Relaxed structures: In0.5Ga0.5As/Al0.375Ga0.625As0.625Sb0.375 on InP(001)

Each layer is strained to the substrate's lattice, and an alloy is one quasirandom cell.

A superlattice of the two layers (Al9As38Ga27In12Sb10), relaxed in r2SCAN:
96
Lattice="8.3226 0 0 0 8.3226 0 0 0 34.8954" pbc="T T T"
Ga 8.309 4.196 0.632
Ga 4.169 4.248 0.73
Ga 4.199 8.219 0.714
In 8.279 8.302 0.654
As 2.055 4.182 1.998
As 6.259 4.257 2.07
As 2.171 8.306 2.075
As 6.145 8.215 2.196
In 2.12 2.112 3.591
In 6.207 2.116 3.605
In 2.088 6.215 3.626
Ga 6.223 6.194 3.592
As 8.201 6.24 5.024
As 0.005 2.07 5.112
As 4.272 6.134 5.097
As 4.16 2.188 5.224
Ga 4.201 4.202 6.619
In 8.284 4.186 6.627
In 4.198 8.285 6.619
In 8.272 8.286 6.638
As 2.189 4.266 8.025
As 6.131 4.161 8.143
As 2.079 8.214 8.141
As 6.229 0.007 8.261
In 2.113 2.115 9.537
Ga 2.118 6.202 9.524
Ga 6.203 6.211 9.542
Ga 6.194 2.118 9.563
As 0.001 6.135 10.829
As 8.214 2.191 10.944
As 4.158 6.239 10.952
As 4.256 2.075 11.061
Ga 8.278 4.205 12.339
In 8.297 8.286 12.336
Ga 4.189 4.191 12.354
Ga 4.19 8.284 12.375
As 2.073 4.162 13.638
As 2.174 0.007 13.763
As 6.23 4.271 13.76
As 6.151 8.21 13.846
In 6.223 2.103 15.25
In 2.1 2.133 15.282
In 2.113 6.198 15.266
Ga 6.198 6.216 15.272
As 8.215 6.22 16.686
As 8.307 2.11 16.821
As 4.258 6.211 16.796
As 4.179 2.113 16.869
Al 8.29 8.285 18.038
Ga 8.233 4.213 18.147
Ga 4.185 8.313 18.15
Ga 4.261 4.177 18.235
Sb 2.052 4.196 19.669
As 6.283 4.191 19.651
Sb 2.042 8.281 19.652
Sb 6.276 8.308 19.695
Al 6.355 2.215 21.097
Ga 1.964 2.077 21.18
Al 6.267 6.123 21.179
Ga 2.068 6.24 21.284
Sb 4.178 2.111 22.582
As 8.286 2.119 22.627
As 4.2 6.198 22.567
As 8.292 6.21 22.631
Al 8.212 8.321 23.946
Al 0 4.171 24.049
Al 4.279 8.197 23.98
Ga 4.158 4.261 24.072
As 2.09 4.201 25.425
As 6.233 4.19 25.413
Sb 2.086 8.3 25.427
As 6.245 8.29 25.424
Ga 6.17 2.089 26.743
Ga 2.187 2.198 26.838
Ga 6.244 6.229 26.833
Ga 2.079 6.142 26.929
As 4.208 2.11 28.238
As 8.293 6.186 28.24
Sb 8.308 2.117 28.262
As 4.191 6.219 28.253
Ga 4.164 0.005 29.594
Al 8.321 8.185 29.629
Ga 4.271 4.163 29.661
Ga 8.214 4.269 29.761
Sb 2.106 4.184 31.166
As 6.216 4.209 31.186
Sb 2.084 8.294 31.201
Sb 6.237 8.295 31.187
Al 6.329 2.203 32.595
Ga 1.996 2.099 32.718
Al 6.207 6.141 32.717
Ga 2.135 6.217 32.788
As 8.312 6.146 34.039
Sb 4.196 2.087 34.15
As 8.28 2.187 34.086
As 4.187 6.22 34.171
